Relaxed structures from a DFT study of Cu at the coincidence interface of Ir(111) with N-terminated TiN(111)

They can include metastable forms and reference structures, such as a clean host or a free molecule. Learned potentials proposed many of the starting structures, and made any amorphous part.

A periodic cell (CuIr92N52Ti39), relaxed in r2SCAN with the first 42 atoms held:
184
Lattice="10.8748 0 0 -5.4374 9.4178 0 0.0246 1.0838 21.7513" pbc="T T T"
Ti 7.55 0.943 17.796
Ti -0.409 1.743 17.827
Ti 2.505 2.425 17.762
Ti 5.468 3.04 17.786
Ti 0.479 4.67 17.812
Ti 3.389 5.272 17.8
Ti 1.255 7.512 17.805
Ti 4.16 8.182 17.803
Ti -3.866 8.955 17.81
Ti -0.899 9.644 17.826
Ti 8.428 3.881 17.874
Ti 6.262 5.952 17.871
Ti -1.74 6.808 17.893
N 5.825 1.366 18.747
N 0.884 2.955 18.691
N 3.794 3.553 18.684
N -2.586 10.158 18.69
N 8.801 2.199 18.814
N 6.695 4.219 18.769
N -1.159 5.136 18.775
N 1.765 5.807 18.752
N 4.616 6.474 18.802
N -3.465 7.292 18.777
N -0.461 7.974 18.8
N 5.375 9.483 18.754
N 2.506 8.688 18.97
Ir 9.23 3.09 20.644
Ir 5.172 5.687 20.643
Ir -1.414 7.909 20.645
Ir 1.109 3.146 20.675
Ir 3.842 3.274 20.67
Ir 6.533 3.368 20.664
Ir -0.319 5.431 20.665
Ir 2.393 5.567 20.666
Ir 1.184 7.924 20.712
Ir 3.858 7.929 20.713
Ir 6.763 7.881 20.669
Ir 2.51 10.25 20.707
Ir 5.287 10.157 20.667
Ir -2.848 10.258 20.674
Ir -0.138 10.369 20.663
Ir 7.953 5.562 20.823
Ir -0.233 1.312 1.113
Ir 2.49 1.344 1.105
Ir 7.888 1.321 1.11
Ir 5.184 1.37 1.113
Ir 1.107 3.665 1.114
Ir 3.823 3.709 1.115
Ir 6.523 3.721 1.149
Ir -0.202 6.032 1.114
Ir 2.482 6.034 1.144
Ir 5.217 6.078 1.107
Ir -4.262 8.403 1.113
Ir -1.56 8.414 1.121
Ir 1.123 8.414 1.144
Ir 3.863 8.396 1.137
Ir -1.601 3.648 1.151
Ir -2.896 6.067 1.157
Ir 1.123 0.564 3.335
Ir 3.832 0.567 3.349
Ir 6.56 0.562 3.332
Ir 9.282 0.55 3.328
Ir -0.242 2.907 3.338
Ir 2.475 2.915 3.343
Ir 5.205 2.91 3.348
Ir 7.92 2.904 3.338
Ir 1.132 5.266 3.338
Ir 3.859 5.275 3.342
Ir 6.576 5.263 3.338
Ir 2.498 7.618 3.337
Ir 5.219 7.623 3.319
Ir -1.593 5.258 3.368
Ir -2.951 7.619 3.355
Ir -0.226 7.624 3.366
Ir 1.127 2.133 5.573
Ir 3.836 2.138 5.566
Ir 6.553 2.116 5.558
Ir 9.281 2.121 5.566
Ir -0.217 4.484 5.561
Ir 2.498 4.497 5.552
Ir 5.216 4.479 5.564
Ir 7.932 4.472 5.584
Ir -1.598 6.832 5.578
Ir 1.131 6.844 5.569
Ir 3.855 6.835 5.566
Ir 6.569 6.826 5.56
Ir -2.966 9.197 5.57
Ir -0.253 9.197 5.566
Ir 2.477 9.193 5.562
Ir 5.197 9.189 5.56
Ir -0.253 1.343 7.777
Ir 7.898 1.337 7.784
Ir 2.441 1.386 7.812
Ir 5.147 1.371 7.786
Ir -1.569 3.679 7.796
Ir 3.893 3.719 7.763
Ir 6.574 3.667 7.79
Ir 1.198 3.758 7.787
Ir -2.948 6.007 7.795
Ir 5.201 5.996 7.784
Ir -0.215 6.079 7.783
Ir 2.525 6.099 7.785
Ir -4.353 8.37 7.789
Ir -1.644 8.421 7.791
Ir 3.845 8.424 7.772
Ir 1.101 8.45 7.78
Ir 6.381 0.722 9.932
Ir 0.019 2.927 9.946
Ir 2.772 3.149 9.934
Ir -1.495 5.22 9.937
Ir 1.234 5.411 9.929
Ir 5.073 7.392 9.929
Ir -3.035 7.529 9.929
Ir -0.293 7.708 9.937
Ir 2.483 7.891 9.937
Ir 3.595 0.584 9.972
Ir 8.207 2.684 9.951
Cu 6.691 5.047 9.968
Ir -4.631 9.802 9.964
N 3.732 3.607 11.668
N 4.645 6.543 11.713
N 5.913 1.399 11.764
N 8.754 2.155 11.792
N 0.773 2.865 11.811
N 6.668 4.388 11.808
N 1.653 5.753 11.846
N 2.557 8.672 11.768
N 5.438 9.453 11.76
N 2.975 0.666 11.866
N -1.287 5.077 11.906
N -3.318 7.262 11.884
N -0.381 7.921 11.907
Ti 4.236 1.917 12.621
Ti 4.973 4.836 12.637
Ti 7.085 2.692 12.698
Ti 2.075 4.043 12.684
Ti 2.939 6.983 12.71
Ti 1.272 1.165 12.761
Ti -0.883 3.351 12.78
Ti 7.894 5.556 12.764
Ti 0.003 6.224 12.801
Ti 5.858 7.747 12.754
Ti -2.033 8.421 12.81
Ti 0.899 9.15 12.776
Ti 3.778 9.901 12.794
N 5.428 3.119 14.042
N 3.369 5.3 14.048
N 7.532 0.951 14.081
N -0.427 1.691 14.086
N 2.509 2.414 14.061
N 8.352 3.856 14.109
N 0.413 4.582 14.116
N 6.273 6.036 14.101
N 1.276 7.473 14.106
N 4.194 8.198 14.068
N -3.768 8.93 14.111
N -0.823 9.647 14.101
N -1.673 6.753 14.155
Ti 3.783 3.616 15.222
Ti 5.864 1.398 15.262
Ti 8.745 2.148 15.3
Ti 0.804 2.905 15.265
Ti 6.687 4.332 15.289
Ti -1.266 5.08 15.331
Ti 1.721 5.797 15.279
Ti 4.618 6.537 15.277
Ti -3.362 7.254 15.32
Ti -0.384 7.947 15.328
Ti 2.533 8.671 15.294
Ti 5.407 9.438 15.292
Ti -2.504 10.139 15.264
N 1.245 1.212 16.448
N 4.184 1.917 16.432
N 2.111 4.104 16.436
N 7.109 2.635 16.483
N -0.841 3.383 16.483
N 5.023 4.814 16.458
N 7.939 5.547 16.524
N 0.019 6.284 16.496
N 2.937 6.998 16.499
N 5.836 7.725 16.492
N -2.095 8.447 16.484
N 0.847 9.165 16.502
N 3.756 9.895 16.508

A slab (CuIr93N52Ti39), relaxed in r2SCAN with the first 42 atoms held:
185
Lattice="10.8748 0 0 -5.4374 9.4178 0 0 0 32.82" pbc="T T F"
Ti 7.55 0.943 12.436
Ti 2.505 2.425 12.401
Ti 5.468 3.04 12.425
Ti 3.389 5.272 12.439
Ti 1.255 7.512 12.445
Ti 4.16 8.182 12.442
Ti -3.866 8.955 12.449
Ti 4.538 0.226 12.466
Ti -0.409 1.743 12.467
Ti 8.428 3.881 12.514
Ti 0.479 4.67 12.451
Ti 6.262 5.952 12.511
Ti -1.74 6.808 12.533
N 2.851 0.74 13.329
N 0.884 2.955 13.33
N 3.794 3.553 13.324
N 10.812 0.065 13.394
N 5.825 1.366 13.387
N 6.695 4.219 13.409
N -1.159 5.136 13.415
N 1.765 5.807 13.392
N 4.616 6.474 13.442
N -3.465 7.292 13.416
N -0.461 7.974 13.44
N 8.801 2.199 13.454
N 2.506 8.688 13.609
Ir -0.15 0.739 15.307
Ir 2.589 0.84 15.314
Ir 7.947 0.832 15.347
Ir 5.299 0.951 15.302
Ir -1.645 3.09 15.284
Ir 1.109 3.146 15.314
Ir 3.842 3.274 15.309
Ir 6.533 3.368 15.304
Ir -0.319 5.431 15.304
Ir 2.393 5.567 15.305
Ir 5.172 5.687 15.282
Ir -4.112 7.881 15.308
Ir -1.414 7.909 15.284
Ir 1.184 7.924 15.351
Ir 3.858 7.929 15.352
Ir -2.922 5.562 15.462
N 2.925 0.716 6.503
N 5.857 1.443 6.509
N 8.781 2.174 6.516
N 0.832 2.898 6.505
N 3.768 3.619 6.501
N 6.696 4.344 6.517
N -1.258 5.071 6.52
N 1.672 5.795 6.51
N 4.605 6.518 6.514
N -3.347 7.238 6.519
N -0.422 7.961 6.517
N 2.509 8.69 6.511
N 5.435 9.414 6.511
Ti 1.254 1.207 7.239
Ti 4.18 1.926 7.234
Ti 2.093 4.101 7.236
Ti 5.021 4.828 7.249
Ti 2.932 7 7.25
Ti 9.198 0.482 7.252
Ti 7.104 2.653 7.256
Ti -0.841 3.379 7.256
Ti -2.928 5.551 7.268
Ti 0.001 6.27 7.261
Ti 5.859 7.729 7.258
Ti -2.091 8.445 7.256
Ti 0.835 9.168 7.251
N 4.594 0.233 8.787
N 7.529 0.962 8.792
N -0.42 1.693 8.787
N 2.508 2.411 8.778
N 5.445 3.137 8.788
N 8.367 3.869 8.808
N 0.41 4.591 8.793
N 3.35 5.306 8.783
N 6.28 6.03 8.807
N -1.681 6.755 8.812
N 1.252 7.483 8.794
N 4.181 8.206 8.792
N -3.766 8.923 8.794
Ti 10.839 0.026 9.909
Ti 2.92 0.706 9.874
Ti 5.849 1.399 9.902
Ti 8.75 2.166 9.927
Ti 0.819 2.911 9.877
Ti 3.782 3.62 9.865
Ti 6.695 4.334 9.919
Ti -1.253 5.077 9.928
Ti 1.712 5.805 9.905
Ti 4.616 6.544 9.922
Ti -3.356 7.245 9.926
Ti -0.401 7.939 9.931
Ti 2.511 8.685 9.913
N 9.194 0.479 11.139
N 1.239 1.211 11.084
N 4.182 1.914 11.078
N 7.115 2.635 11.124
N -0.839 3.385 11.119
N 2.102 4.109 11.08
N 5.027 4.821 11.108
N 0.013 6.288 11.13
N 2.932 7.006 11.136
N 5.836 7.729 11.127
N -2.101 8.445 11.119
N 0.84 9.166 11.138
N -2.929 5.551 11.16
Ir 1.195 0.067 17.504
Ir 3.901 0.08 17.519
Ir 6.59 0.082 17.529
Ir 9.327 0.065 17.528
Ir -0.204 2.394 17.506
Ir 2.516 2.422 17.496
Ir 7.919 2.41 17.5
Ir 5.213 2.457 17.503
Ir -1.571 4.728 17.543
Ir 1.136 4.745 17.504
Ir 3.849 4.791 17.504
Ir 6.551 4.806 17.538
Ir -2.876 7.148 17.547
Ir -0.175 7.114 17.515
Ir 2.508 7.117 17.532
Ir 5.238 7.162 17.5
Ir 1.157 1.637 19.725
Ir 3.873 1.646 19.742
Ir 6.59 1.646 19.717
Ir 9.309 1.633 19.722
Ir -0.209 3.987 19.728
Ir 2.512 3.988 19.736
Ir 5.234 3.997 19.744
Ir 7.948 3.989 19.732
Ir -1.567 6.343 19.749
Ir 1.158 6.338 19.734
Ir 3.872 6.349 19.734
Ir 6.588 6.345 19.734
Ir -2.92 8.693 19.741
Ir -0.189 8.707 19.742
Ir 2.519 8.698 19.722
Ir 5.239 8.699 19.714
Ir -4.277 7.918 21.949
Ir -0.207 0.849 21.95
Ir 7.952 0.85 21.954
Ir 2.514 0.86 21.963
Ir 5.241 0.852 21.959
Ir -1.57 3.207 21.957
Ir 1.165 3.205 21.955
Ir 3.875 3.201 21.97
Ir 6.578 3.213 21.956
Ir -2.924 5.562 21.963
Ir -0.198 5.551 21.963
Ir 2.515 5.568 21.965
Ir 5.233 5.562 21.971
Ir -1.563 7.91 21.978
Ir 1.164 7.917 21.964
Ir 3.878 7.904 21.956
Ir 1.143 0.061 24.146
Ir 3.89 0.071 24.146
Ir -2.927 7.129 24.141
Ir -0.189 7.138 24.144
Ir 6.6 0.072 24.153
Ir 9.315 0.054 24.151
Ir -0.224 2.411 24.154
Ir 2.531 2.429 24.167
Ir 7.937 2.431 24.154
Ir 5.23 2.466 24.215
Ir -1.577 4.768 24.152
Ir 1.174 4.784 24.154
Ir 3.876 4.779 24.205
Ir 6.54 4.772 24.212
Ir 2.552 7.107 24.21
Ir 5.206 7.09 24.206
Ir 1.156 1.599 26.319
Ir 3.842 1.608 26.308
Ir 6.639 1.635 26.305
Ir 2.381 3.913 26.301
Ir -0.237 4.011 26.319
Ir 7.945 3.967 26.304
Ir -1.545 6.347 26.324
Ir 1.114 6.332 26.305
Ir 6.709 6.415 26.293
Ir -2.911 8.712 26.327
Ir -0.169 8.718 26.326
Ir 2.537 8.739 26.305
Ir 5.211 8.707 26.303
Cu 9.317 1.638 26.418

A slab (CuIr93N52Ti39), relaxed in r2SCAN with the first 42 atoms held:
185
Lattice="10.8748 0 0 -5.4374 9.4178 0 0 0 32.82" pbc="T T F"
Ti 7.55 0.943 12.436
Ti 2.505 2.425 12.401
Ti 5.468 3.04 12.425
Ti 3.389 5.272 12.439
Ti 1.255 7.512 12.445
Ti 4.16 8.182 12.442
Ti -3.866 8.955 12.449
Ti 4.538 0.226 12.466
Ti -0.409 1.743 12.467
Ti 8.428 3.881 12.514
Ti 0.479 4.67 12.451
Ti 6.262 5.952 12.511
Ti -1.74 6.808 12.533
N 2.851 0.74 13.329
N 0.884 2.955 13.33
N 3.794 3.553 13.324
N 10.812 0.065 13.394
N 5.825 1.366 13.387
N 6.695 4.219 13.409
N -1.159 5.136 13.415
N 1.765 5.807 13.392
N 4.616 6.474 13.442
N -3.465 7.292 13.416
N -0.461 7.974 13.44
N 8.801 2.199 13.454
N 2.506 8.688 13.609
Ir -0.15 0.739 15.307
Ir 2.589 0.84 15.314
Ir 7.947 0.832 15.347
Ir 5.299 0.951 15.302
Ir -1.645 3.09 15.284
Ir 1.109 3.146 15.314
Ir 3.842 3.274 15.309
Ir 6.533 3.368 15.304
Ir -0.319 5.431 15.304
Ir 2.393 5.567 15.305
Ir 5.172 5.687 15.282
Ir -4.112 7.881 15.308
Ir -1.414 7.909 15.284
Ir 1.184 7.924 15.351
Ir 3.858 7.929 15.352
Ir -2.922 5.562 15.462
N 2.925 0.715 6.504
N 5.857 1.442 6.509
N 8.781 2.173 6.516
N 0.832 2.898 6.504
N 3.767 3.619 6.501
N 6.696 4.344 6.516
N -1.258 5.071 6.519
N 1.671 5.795 6.51
N 4.605 6.517 6.514
N -3.348 7.237 6.519
N -0.422 7.96 6.517
N 2.509 8.689 6.512
N 5.434 9.413 6.512
Ti 1.253 1.207 7.239
Ti 4.18 1.926 7.234
Ti 2.092 4.101 7.236
Ti 5.021 4.828 7.25
Ti 9.198 0.482 7.252
Ti 7.104 2.653 7.256
Ti -0.841 3.379 7.256
Ti -2.928 5.551 7.268
Ti 0.001 6.269 7.261
Ti 2.931 6.999 7.25
Ti 5.859 7.728 7.259
Ti -2.091 8.445 7.256
Ti 0.834 9.167 7.251
N 4.594 0.233 8.787
N 7.529 0.961 8.792
N -0.42 1.693 8.787
N 2.508 2.41 8.778
N 5.444 3.137 8.788
N 8.366 3.868 8.808
N 0.41 4.591 8.793
N 3.35 5.306 8.783
N 6.28 6.029 8.807
N -1.681 6.755 8.812
N 1.252 7.483 8.794
N 4.181 8.205 8.792
N -3.767 8.923 8.794
Ti 10.839 0.026 9.909
Ti 2.919 0.706 9.874
Ti 5.849 1.399 9.902
Ti 8.75 2.166 9.926
Ti 0.819 2.91 9.877
Ti 3.782 3.62 9.865
Ti 6.695 4.333 9.918
Ti -1.253 5.076 9.927
Ti 1.712 5.804 9.905
Ti 4.616 6.544 9.922
Ti -3.357 7.244 9.926
Ti -0.401 7.938 9.931
Ti 2.511 8.685 9.914
N 9.194 0.479 11.139
N 1.239 1.211 11.084
N 4.182 1.914 11.078
N 7.115 2.634 11.124
N -0.84 3.384 11.118
N 2.102 4.109 11.08
N 5.027 4.821 11.108
N 0.012 6.287 11.13
N 2.932 7.006 11.136
N 5.837 7.729 11.127
N -2.101 8.445 11.119
N 0.84 9.165 11.138
N -2.93 5.551 11.16
Ir 1.196 0.069 17.503
Ir 3.9 0.081 17.512
Ir 6.587 0.084 17.528
Ir 9.325 0.066 17.528
Ir -0.205 2.395 17.505
Ir 2.516 2.422 17.495
Ir 7.918 2.411 17.498
Ir 5.212 2.457 17.502
Ir -1.571 4.729 17.543
Ir 1.134 4.747 17.504
Ir 3.848 4.793 17.511
Ir 6.552 4.808 17.539
Ir -0.176 7.115 17.514
Ir 2.506 7.119 17.532
Ir -2.877 7.151 17.547
Ir 5.238 7.164 17.501
Ir 1.154 1.64 19.726
Ir 3.871 1.647 19.737
Ir 6.589 1.648 19.716
Ir 9.307 1.636 19.723
Ir -0.211 3.989 19.729
Ir 2.509 3.989 19.737
Ir 5.234 3.999 19.744
Ir 7.947 3.991 19.733
Ir -1.57 6.344 19.75
Ir 1.155 6.341 19.733
Ir 6.589 6.349 19.733
Ir 3.871 6.355 19.734
Ir -2.92 8.698 19.741
Ir -0.194 8.709 19.741
Ir 2.516 8.703 19.719
Ir 5.238 8.705 19.714
Ir -0.211 0.859 21.952
Ir 2.51 0.865 21.962
Ir 5.237 0.855 21.955
Ir 7.952 0.859 21.953
Ir -1.571 3.206 21.958
Ir 1.162 3.208 21.957
Ir 3.872 3.204 21.974
Ir 6.577 3.214 21.954
Ir -2.923 5.563 21.963
Ir -0.204 5.551 21.965
Ir 2.509 5.569 21.964
Ir 5.234 5.563 21.971
Ir -4.282 7.925 21.953
Ir -1.569 7.916 21.974
Ir 1.157 7.926 21.958
Ir 3.875 7.916 21.951
Ir 3.885 0.072 24.149
Ir 1.166 4.784 24.147
Ir -2.928 7.132 24.148
Ir 2.527 7.128 24.142
Ir 1.127 0.075 24.158
Ir 6.605 0.082 24.164
Ir 9.309 0.091 24.188
Ir -0.237 2.411 24.195
Ir 2.531 2.44 24.172
Ir 7.952 2.423 24.183
Ir 5.23 2.463 24.196
Ir -1.58 4.763 24.159
Ir 3.89 4.779 24.201
Ir 6.552 4.768 24.192
Ir -0.196 7.141 24.15
Ir 5.215 7.107 24.158
Ir 1.186 1.62 26.305
Ir 3.847 1.601 26.31
Ir 6.62 1.669 26.291
Ir -0.212 4.042 26.303
Ir 2.415 3.96 26.301
Ir 7.925 3.963 26.292
Ir -1.564 6.346 26.327
Ir 1.143 6.347 26.317
Cu 3.84 6.352 26.345
Ir 6.662 6.413 26.301
Ir -2.927 8.71 26.335
Ir -0.184 8.725 26.331
Ir 2.526 8.699 26.299
Ir 5.203 8.677 26.301

A slab (CuIr93N52Ti39), relaxed in r2SCAN with the first 42 atoms held:
185
Lattice="10.8748 0 0 -5.4374 9.4178 0 0 0 32.82" pbc="T T F"
Ti 7.55 0.943 12.436
Ti 2.505 2.425 12.401
Ti 5.468 3.04 12.425
Ti 3.389 5.272 12.439
Ti 1.255 7.512 12.445
Ti 4.16 8.182 12.442
Ti -3.866 8.955 12.449
Ti 4.538 0.226 12.466
Ti -0.409 1.743 12.467
Ti 8.428 3.881 12.514
Ti 0.479 4.67 12.451
Ti 6.262 5.952 12.511
Ti -1.74 6.808 12.533
N 2.851 0.74 13.329
N 0.884 2.955 13.33
N 3.794 3.553 13.324
N 10.812 0.065 13.394
N 5.825 1.366 13.387
N 6.695 4.219 13.409
N -1.159 5.136 13.415
N 1.765 5.807 13.392
N 4.616 6.474 13.442
N -3.465 7.292 13.416
N -0.461 7.974 13.44
N 8.801 2.199 13.454
N 2.506 8.688 13.609
Ir -0.15 0.739 15.307
Ir 2.589 0.84 15.314
Ir 7.947 0.832 15.347
Ir 5.299 0.951 15.302
Ir -1.645 3.09 15.284
Ir 1.109 3.146 15.314
Ir 3.842 3.274 15.309
Ir 6.533 3.368 15.304
Ir -0.319 5.431 15.304
Ir 2.393 5.567 15.305
Ir 5.172 5.687 15.282
Ir -4.112 7.881 15.308
Ir -1.414 7.909 15.284
Ir 1.184 7.924 15.351
Ir 3.858 7.929 15.352
Ir -2.922 5.562 15.462
Cu 3.35 5.316 5.499
N 3.761 3.642 6.447
N 2.926 0.72 6.496
N 5.85 1.45 6.501
N 8.78 2.175 6.51
N 0.833 2.896 6.513
N 6.697 4.347 6.524
N -1.249 5.075 6.511
N 1.694 5.79 6.454
N 4.589 6.504 6.46
N -3.351 7.238 6.51
N -0.419 7.959 6.508
N 2.506 8.691 6.518
N 5.433 9.406 6.503
Ti 4.174 1.937 7.228
Ti 9.203 0.492 7.264
Ti 1.253 1.191 7.251
Ti 7.107 2.646 7.269
Ti -0.852 3.381 7.27
Ti 2.05 4.063 7.317
Ti 5.076 4.816 7.33
Ti -2.913 5.561 7.279
Ti 0.012 6.27 7.251
Ti 2.917 7.058 7.33
Ti 5.855 7.722 7.252
Ti -2.091 8.446 7.26
Ti 0.82 9.178 7.262
N 4.596 0.235 8.768
N 7.527 0.966 8.78
N -0.423 1.688 8.775
N 2.51 2.418 8.76
N 5.439 3.144 8.771
N 8.372 3.868 8.796
N 0.422 4.591 8.774
N 3.35 5.307 8.792
N 6.272 6.027 8.787
N -1.68 6.753 8.792
N 1.258 7.478 8.774
N 4.178 8.198 8.773
N -3.769 8.924 8.775
Ti 10.835 0.018 9.913
Ti 2.918 0.704 9.877
Ti 5.847 1.402 9.906
Ti 8.752 2.165 9.931
Ti 0.813 2.902 9.894
Ti 3.783 3.623 9.888
Ti 6.708 4.331 9.935
Ti -1.247 5.08 9.932
Ti 1.715 5.805 9.925
Ti 4.611 6.538 9.94
Ti -3.359 7.243 9.928
Ti -0.401 7.941 9.932
Ti 2.507 8.693 9.93
N 9.194 0.479 11.14
N 1.24 1.209 11.081
N 4.181 1.912 11.077
N 7.116 2.635 11.124
N -0.837 3.383 11.118
N 2.1 4.105 11.085
N 5.029 4.82 11.114
N 0.01 6.289 11.129
N 2.931 7.008 11.142
N 5.839 7.73 11.126
N -2.101 8.446 11.113
N 0.837 9.167 11.137
N -2.928 5.552 11.157
Ir 1.195 0.067 17.503
Ir 3.901 0.079 17.518
Ir 6.59 0.082 17.528
Ir 9.326 0.065 17.527
Ir -0.204 2.394 17.505
Ir 2.517 2.421 17.496
Ir 7.919 2.41 17.498
Ir 5.213 2.456 17.503
Ir -1.57 4.728 17.542
Ir 1.135 4.745 17.504
Ir 3.849 4.791 17.509
Ir 6.552 4.806 17.538
Ir -2.876 7.149 17.547
Ir -0.175 7.114 17.514
Ir 2.507 7.118 17.531
Ir 5.238 7.162 17.5
Ir 1.156 1.637 19.725
Ir 3.873 1.646 19.743
Ir 6.591 1.646 19.716
Ir 9.309 1.633 19.723
Ir -0.21 3.987 19.728
Ir 2.51 3.987 19.735
Ir 5.235 3.997 19.745
Ir 7.948 3.989 19.732
Ir -1.568 6.343 19.749
Ir 1.158 6.338 19.734
Ir 6.588 6.345 19.732
Ir 3.871 6.35 19.734
Ir -2.92 8.693 19.741
Ir -0.189 8.707 19.742
Ir 2.519 8.699 19.721
Ir 5.239 8.7 19.714
Ir -4.277 7.921 21.948
Ir -0.209 0.853 21.951
Ir 2.512 0.86 21.964
Ir 5.243 0.852 21.959
Ir 7.955 0.852 21.954
Ir -1.569 3.203 21.957
Ir 1.163 3.205 21.956
Ir 3.874 3.2 21.972
Ir 6.58 3.211 21.954
Ir -0.2 5.549 21.963
Ir -2.922 5.56 21.962
Ir 2.514 5.569 21.967
Ir 5.235 5.563 21.972
Ir -1.564 7.911 21.977
Ir 1.165 7.92 21.963
Ir 3.878 7.908 21.954
Ir 1.133 0.065 24.147
Ir 3.891 0.069 24.146
Ir 1.175 4.784 24.148
Ir -2.926 7.13 24.14
Ir -0.192 7.141 24.143
Ir 6.608 0.077 24.161
Ir 9.313 0.072 24.176
Ir -0.237 2.404 24.189
Ir 2.531 2.431 24.16
Ir 7.952 2.42 24.18
Ir 5.228 2.466 24.198
Ir -1.579 4.758 24.153
Ir 3.879 4.781 24.2
Ir 6.541 4.772 24.198
Ir 2.55 7.107 24.194
Ir 5.206 7.093 24.192
Ir 1.175 1.6 26.3
Ir 3.845 1.605 26.307
Ir 6.617 1.668 26.287
Ir 2.385 3.916 26.295
Ir -0.227 4.028 26.3
Ir 7.924 3.958 26.29
Ir -1.55 6.345 26.325
Ir 1.113 6.337 26.304
Ir 6.707 6.416 26.293
Ir -2.915 8.71 26.328
Ir -0.168 8.719 26.329
Ir 2.555 8.706 26.286
Ir 5.191 8.694 26.29
